Relaxed surfaces of Cr2Ni8O11 (P-1)

Miller indices refer to the conventional cell with roughly a = 5.1 Å, b = 5.1 Å, c = 7.8 Å, alpha = 83.7°, beta = 90.0°, gamma = 99.6°. A slab's termination, or an adsorbate's site, needn't be the most stable one. Unless it was free, the lattice is the bulk crystal's, which may come from another functional.

A (-111) slab (12 Cr, 48 Ni and 66 O atoms), relaxed in r2SCAN+U:
126
Lattice="6.6174 0 0 -1.4062 16.8397 0 0 0 25.6634" pbc="T T F"
Ni 4.247 12.56 7.191
O 4.121 14.411 7.505
O -0.646 12.208 7.887
Ni 4.099 16.338 7.884
O 3.43 3.852 7.976
O 5.51 1.444 8.202
Ni 3.472 5.748 8.234
O 1.495 10.003 8.171
Ni -0.599 14.208 8.203
Ni 5.296 3.508 8.511
O 3.475 7.727 8.499
Ni 1.291 11.897 8.481
O -0.625 16.271 8.507
Cr 3.206 9.673 8.798
O 3.391 11.811 8.752
O 1.303 14.05 8.791
Cr 0.675 1.468 8.933
O 5.36 5.574 8.861
O 0.707 3.396 8.981
Ni 5.34 7.626 9.171
Ni 1.268 16.092 9.161
O 5.204 9.734 9.436
Ni 3.241 13.917 9.379
O 2.607 1.32 9.473
Cr 2.623 3.356 9.643
Ni 0.584 5.398 9.565
Cr 5.241 11.711 9.683
O 3.234 15.996 9.686
O 0.61 7.453 9.814
Ni 0.655 9.545 9.929
Ni 4.662 1.232 10.045
O 2.577 5.327 10.071
O 5.216 13.755 10.063
O 4.463 3.224 10.423
Ni 2.61 7.395 10.358
O 0.465 11.638 10.352
Ni 5.26 15.831 10.421
O 2.648 9.394 10.621
O 0.04 0.983 10.686
Ni 0.692 13.676 10.69
Ni 4.687 5.264 10.752
O 4.613 7.325 11.102
O 0.628 15.777 11.072
Ni 1.986 1.014 11.406
Ni 4.58 9.396 11.357
O 2.624 13.707 11.415
O 0 5.249 11.521
O 4.776 11.455 11.65
O 2.155 3.038 11.733
Ni -0.003 7.257 11.73
Ni 2.613 15.688 11.694
O 4.023 0.929 12.025
O 0.024 9.361 11.971
Ni 4.582 13.46 12.034
Ni 1.974 5.054 12.089
Cr 0.021 11.356 12.311
O 4.6 15.567 12.341
Cr 4.007 2.954 12.379
O 2 7.123 12.371
Ni 6.011 0.83 12.649
O 4.033 4.932 12.628
Ni 2.003 9.222 12.611
O 0.045 13.36 12.563
O 1.909 11.292 13.036
Ni -0.068 15.394 13.014
O 5.897 2.863 13.1
Ni 3.939 7.002 13.053
O 1.342 0.657 13.322
O 3.942 9.1 13.292
Cr 1.935 13.27 13.285
Cr 5.921 4.868 13.352
Ni 1.36 2.764 13.63
Ni 3.968 11.17 13.575
O 1.919 15.295 13.639
O 5.918 6.863 13.692
Ni -0.672 8.967 13.933
O 3.787 13.186 13.931
Ni 3.33 0.536 13.97
O 1.166 4.769 14.014
O -0.675 10.974 14.142
O 3.318 2.517 14.248
Ni 1.362 6.828 14.307
Ni 3.956 15.21 14.257
O 5.314 0.447 14.591
O 1.329 8.899 14.562
Ni 1.255 10.96 14.912
Ni 5.25 2.548 14.973
O 3.294 6.83 15.042
O -0.716 15.241 14.978
Ni 0.682 0.393 15.242
O 1.479 13 15.241
O 5.477 4.586 15.311
Ni 3.332 8.829 15.305
O 0.726 2.468 15.601
O 3.365 10.897 15.592
Ni 1.28 14.992 15.619
Ni 5.287 6.679 15.734
O 5.332 8.771 15.849
O 2.708 0.228 15.978
Cr 0.702 4.513 15.981
Cr 3.319 12.868 16.02
Ni 5.358 10.825 16.099
O 0.738 6.49 16.228
O 3.335 14.904 16.191
Ni 2.701 2.307 16.284
Ni 4.674 0.132 16.502
Ni 0.602 8.598 16.493
O 5.236 12.828 16.682
Cr 5.268 14.756 16.731
O 0.582 10.65 16.802
O 4.639 2.174 16.872
O 2.551 4.413 16.911
Cr 2.736 6.551 16.865
Ni 4.651 4.327 17.182
O 2.467 8.497 17.164
Ni 0.646 12.715 17.152
O 5.161 16.792 17.156
Ni 2.47 10.476 17.429
Ni -0.077 2.015 17.46
O 4.448 6.221 17.492
O 0.432 14.779 17.462
O 2.512 12.372 17.687
O -0.029 4.016 17.776
Ni 0.437 16.726 17.779
O 1.821 1.813 18.159
Ni 1.695 3.664 18.472

A (110) slab (8 Cr, 32 Ni and 44 O atoms), relaxed in r2SCAN+U:
84
Lattice="7.7636 0 0 -0.5212 7.77 0 0 0 27.16" pbc="T T F"
O 5.804 2.61 7.19
Ni 4.288 1.507 7.383
O 2.648 0.269 7.546
O 6.758 5.636 7.848
Cr 0.513 6.93 7.8
Ni 5.066 4.252 7.857
O -0.035 0.582 8.126
O 3.285 3.045 8.117
Ni 1.636 1.81 8.29
Ni 5.609 7.079 8.564
O 3.972 5.807 8.664
Ni 2.342 4.58 8.807
Ni 6.682 2.145 8.893
O 0.613 3.389 9.073
O 5.021 0.866 9.222
O 1.183 6.104 9.371
Ni 2.824 7.433 9.366
Cr 7.266 4.99 9.639
O 5.664 3.765 9.813
Ni 3.96 2.511 10
O 2.304 1.376 10.17
O 6.149 6.46 10.445
Ni 4.493 5.32 10.587
O 2.764 4.088 10.785
Cr 1.145 2.83 10.919
Ni 5.664 0.384 11.136
O 7.276 1.708 11.099
O 3.408 6.925 11.317
O 0.079 4.472 11.463
Ni 1.712 5.711 11.531
Ni 6.18 3.234 11.813
O 4.506 1.98 11.93
Ni 2.833 0.721 12.037
Ni 6.784 6.02 12.367
O 0.658 7.263 12.402
O 5.08 4.803 12.548
Ni 3.35 3.589 12.724
O 1.728 2.254 12.759
Cr 0.079 1.128 12.932
O 5.706 7.66 13.088
Ni 4.01 6.418 13.28
O 2.362 5.285 13.437
O 6.692 2.578 13.723
Ni 5.044 1.445 13.88
O 3.348 0.203 14.072
Cr 1.212 6.735 14.228
Ni 5.704 4.275 14.436
O 7.327 5.609 14.401
O 3.974 3.06 14.612
O 0.633 0.601 14.758
Ni 2.27 1.843 14.793
Ni 6.221 7.142 15.123
O 4.549 5.883 15.23
Ni 2.874 4.629 15.347
Ni 7.342 2.152 15.629
O 1.212 3.391 15.697
O 5.646 0.938 15.843
Ni 3.39 7.48 16.024
O 1.778 6.156 16.061
Cr 0.145 5.033 16.241
O 6.291 3.775 16.375
Ni 4.561 2.544 16.573
O 2.906 1.403 16.715
O 6.75 6.487 16.99
Ni 5.094 5.352 17.16
O 3.39 4.098 17.347
Cr 1.788 2.873 17.521
Ni 6.231 0.43 17.794
O 0.108 1.76 17.789
O 4.033 6.997 17.938
O 0.677 4.474 18.087
Ni 2.372 5.718 18.267
Ni 6.713 3.283 18.353
O 5.083 2.056 18.497
Ni 3.446 0.784 18.596
Ni -0.345 6.053 18.87
O 5.77 4.818 19.043
O 1.326 7.281 19.034
O 2.296 2.228 19.312
Ni 3.988 3.611 19.303
Cr 0.778 0.933 19.36
O 6.406 7.594 19.614
Ni 4.767 6.357 19.777
O 3.251 5.253 19.97

A (10-1) slab (12 Cr, 48 Ni and 66 O atoms), relaxed in r2SCAN+U:
126
Lattice="10.2265 0 0 -5.083 9.3267 0 0 0 27.4655" pbc="T T F"
Ni 1.249 0.177 7.306
O 0.56 1.907 7.544
Ni -0.228 3.645 7.915
O 4.959 8.471 7.918
O -0.279 8.558 7.896
Ni 4.089 0.924 8.331
Ni 9.202 0.92 8.339
O -1.006 5.427 8.363
O 4.1 5.58 8.417
Ni -1.661 7.386 8.543
Ni 3.408 7.412 8.609
O 3.289 2.734 8.737
O 8.391 2.805 8.745
O -2.683 9.266 8.883
O 2.531 9.31 9.046
Cr 2.652 4.577 9.059
Cr 7.607 4.59 9.18
Ni 1.622 1.898 9.419
O -3.386 6.405 9.409
O 1.715 6.39 9.388
Ni 6.785 1.863 9.538
Ni 0.833 8.355 9.541
O 0.808 3.795 9.592
O 5.962 3.728 9.664
Ni -4.307 8.311 9.717
O 5.082 0.907 10.117
Cr 5.143 5.515 10.055
Cr 0.035 5.561 10.088
O -0.048 0.899 10.162
Ni 4.252 2.759 10.52
O -0.859 7.369 10.456
O 4.273 7.35 10.503
Ni -0.874 2.748 10.594
O -1.59 4.672 10.808
O 3.508 4.663 10.787
Ni -1.721 9.232 10.874
Ni 3.378 9.226 10.899
O 2.598 1.693 11.302
O 7.708 1.716 11.339
Ni 2.512 6.45 11.283
Ni -2.597 6.454 11.303
O -3.42 8.326 11.638
O 1.679 8.322 11.66
Ni 0.824 0.885 11.994
Ni 5.927 0.876 12.001
O 0.751 5.617 11.98
O 5.873 5.61 11.995
Ni -0.022 7.419 12.398
Ni 5.084 7.402 12.416
O -0.158 2.665 12.515
O 4.963 2.661 12.512
Ni 4.241 4.572 12.738
Ni -0.881 4.582 12.756
O -0.907 9.291 12.818
O 4.206 9.29 12.844
Cr 3.327 1.788 13.173
Cr 8.433 1.783 13.199
O -1.74 6.448 13.163
O 3.376 6.437 13.161
O 2.554 3.582 13.615
O 7.663 3.58 13.629
Ni -2.585 8.338 13.615
Ni 2.523 8.33 13.61
O 1.631 0.91 13.837
O 6.74 0.909 13.851
Ni 1.688 5.487 13.855
Ni 6.795 5.479 13.851
Cr 0.861 2.708 14.267
Cr 5.967 2.703 14.293
O 0.835 7.381 14.304
O 5.95 7.37 14.303
O 0.005 4.527 14.622
O 5.118 4.527 14.647
Ni -0.031 9.245 14.728
Ni 5.091 9.235 14.71
O -0.775 1.826 14.951
O 4.331 1.83 14.953
Ni -0.873 6.416 15.049
Ni 4.233 6.399 15.067
Ni -1.757 3.606 15.471
Ni 3.367 3.615 15.465
O -1.662 8.208 15.47
O 3.46 8.2 15.486
O -2.596 5.491 15.827
O 2.532 5.495 15.805
O 1.585 2.775 16.126
O 6.696 2.798 16.164
Ni -3.419 7.363 16.163
Ni 1.699 7.368 16.182
Ni 0.833 4.592 16.566
Ni 5.932 4.586 16.592
O -4.425 9.146 16.657
O 0.703 9.155 16.678
Ni -0.059 1.742 16.872
Ni 5.042 1.732 16.945
O 5.069 6.448 17.01
O -0.062 6.467 16.962
O -0.885 3.591 17.303
O 4.211 3.584 17.348
Cr -0.932 8.303 17.411
Cr 4.175 8.257 17.378
Ni -1.709 5.507 17.749
O 3.332 0.762 17.802
O 8.486 0.696 17.874
Ni 2.509 2.628 17.927
Ni 3.378 5.463 17.925
Ni 7.672 2.593 18.046
O -2.63 7.412 18.056
O 2.496 7.428 18.077
Cr -3.396 9.228 18.286
O 1.68 4.507 18.42
Cr 1.559 9.241 18.407
O 6.894 4.551 18.582
O 0.903 1.685 18.721
O 6.005 1.757 18.728
Ni 0.803 6.406 18.856
Ni 5.872 6.432 18.922
O 0.111 8.238 19.048
Ni 0.092 3.571 19.126
Ni 5.204 3.567 19.134
O 5.217 8.391 19.103
O -0.748 5.347 19.548
Ni 9.522 0.846 19.551
O 4.489 5.259 19.569
O 8.733 2.584 19.922
Ni -2.182 4.314 20.16

A (1-11) slab (16 Cr, 64 Ni and 88 O atoms), relaxed in r2SCAN+U:
168
Lattice="6.6174 0 0 1.4283 17.7732 0 0 0 30.5346" pbc="T T F"
O 1.83 4.126 7.291
Cr 6.753 3.507 7.707
O 4.78 3.069 7.915
Ni 2.744 2.579 8.083
O 0.683 1.835 8.204
Ni 5.669 6.535 8.487
O 4.005 5.765 8.74
Ni 5.349 1.385 8.787
Ni 2.097 5.199 8.902
O 6.576 4.885 9.041
O 3.307 0.916 9.101
O 7.113 9.805 9.104
Ni 1.323 0.347 9.404
Ni 5.299 9.299 9.416
Cr 4.704 4.131 9.571
O 3.481 8.618 9.614
Ni 1.504 8.248 9.731
O 7.416 17.513 9.666
O 2.858 3.57 9.897
Ni 5.395 16.933 9.954
O 6.054 7.454 10.098
O 3.411 16.403 10.266
Ni 3.978 6.924 10.477
O 5.18 2.443 10.563
O 2.537 11.326 10.594
Ni 1.432 15.846 10.595
O 2.009 6.317 10.654
Cr 7.445 10.684 10.796
Cr 3.307 1.863 10.894
O 6.044 15.289 10.877
Ni 6.718 5.724 11.086
O 1.423 1.293 11.237
O 5.433 10.196 11.196
Ni 4.052 14.683 11.188
Ni 3.367 9.711 11.345
O 4.731 5.133 11.351
Ni 5.965 0.773 11.488
O 2.08 14.189 11.471
O 1.363 8.985 11.586
O 3.984 0.179 11.679
Ni 2.65 4.616 11.698
Ni 6.696 13.632 11.762
Ni 6.058 8.478 12.042
O 0.714 4.031 12.149
O 4.743 12.98 12.105
Ni 3.471 17.36 12.124
Ni 2.719 12.355 12.228
Ni 5.357 3.409 12.375
O 4.02 7.913 12.356
O 7.258 11.874 12.494
O 1.413 16.861 12.456
O 3.284 2.926 12.599
Ni 2.031 7.369 12.621
Ni 6.046 16.278 12.731
O 6.701 6.737 12.906
Cr 5.402 11.229 12.884
Cr 1.397 2.308 12.97
O 4.107 15.661 13.024
Ni 4.691 6.142 13.219
O 3.559 10.613 13.224
O 6.161 1.739 13.296
Ni 2.092 15.055 13.303
O 2.7 5.585 13.538
O 6.712 14.493 13.626
O 5.865 9.456 13.849
O 1.843 0.588 13.948
Ni 0.72 5.028 13.898
Ni 4.73 13.916 13.918
O 5.338 4.428 14.2
Cr 4.005 8.884 14.161
O 2.745 13.33 14.199
Cr 8.034 17.767 14.281
Ni 3.392 3.789 14.498
O 2.121 8.244 14.526
Ni 7.417 12.686 14.455
O 6.153 17.16 14.637
O 5.425 12.122 14.726
O 1.4 3.241 14.779
Ni 6.668 7.764 14.762
Ni 4.083 16.653 14.862
O 4.701 7.141 14.953
Ni 3.354 11.591 15.034
O 2.107 16.06 15.049
Ni 5.948 2.707 15.13
Ni 2.762 6.553 15.405
O 1.414 10.974 15.485
Ni 6.784 15.442 15.5
O 4.009 2.119 15.581
Ni 6.056 10.381 15.673
Ni 2.042 1.496 15.772
O 0.693 6.02 15.756
O 4.713 14.911 15.809
O 3.985 9.873 15.897
O 6.589 1.016 16.009
Ni 5.319 5.471 16.037
Ni 2.721 14.347 16.079
O 3.372 4.832 16.335
Cr 2.104 9.267 16.253
O 7.394 13.703 16.335
Cr 4.705 0.376 16.374
Ni 1.372 4.232 16.637
O 6.867 8.672 16.586
Ni 5.408 13.118 16.617
O 4.274 17.577 16.685
O 3.426 12.54 16.908
O 6.01 3.675 16.997
O 2.549 7.521 17.238
Ni 1.429 11.978 17.232
Ni 4.019 3.118 17.315
O 6.579 16.421 17.31
O 6.031 11.372 17.511
O 2.009 2.523 17.628
Cr 0.695 6.952 17.565
Cr 4.736 15.804 17.651
Ni 4.093 10.756 17.804
Ni 6.679 1.891 17.913
O 5.426 6.334 17.936
O 2.881 15.159 18.041
O 2.108 10.173 18.079
O 4.69 1.347 18.179
Ni 3.353 5.851 18.16
Ni 7.42 14.678 18.307
O 1.379 5.229 18.386
Ni 6.667 9.674 18.411
O 5.396 14.054 18.429
Ni 2.652 0.782 18.493
Ni 6.06 4.644 18.837
Ni 3.442 13.401 18.772
O 0.729 0.275 18.949
O 4.726 9.081 18.855
Ni 2.746 8.487 19.047
O 1.441 12.844 19.063
O 3.979 4.127 19.183
Ni 6.771 17.323 19.189
O 0.67 7.967 19.297
Ni 6.087 12.35 19.347
O 4.706 16.837 19.339
Ni 1.992 3.536 19.448
Cr 5.403 7.397 19.641
O 4.094 11.745 19.658
Cr 2.693 16.349 19.739
O 6.701 2.943 19.88
Ni 2.088 11.187 19.94
O 7.601 15.707 19.941
O 3.53 6.817 19.971
Ni 4.732 2.337 20.058
O 6.727 10.63 20.269
O 2.656 1.807 20.436
O 5.852 5.69 20.637
Ni 4.743 10.1 20.581
Ni 0.588 1.012 20.804
O 5.229 0.642 20.921
O 2.722 9.52 20.869
Cr 4.006 5.13 20.964
Ni 0.77 8.913 21.131
Ni 4.839 17.735 21.118
O 5.403 8.344 21.433
O 3.026 17.228 21.431
O 2.134 4.375 21.493
Ni 6.613 4.061 21.633
Ni 3.361 7.875 21.747
O 4.705 3.496 21.795
Ni 3.041 2.725 22.048
O 1.41 7.425 22.331
Ni 5.966 6.682 22.451
O 3.93 6.191 22.619
Cr 1.957 5.753 22.828
O 6.88 5.134 23.244
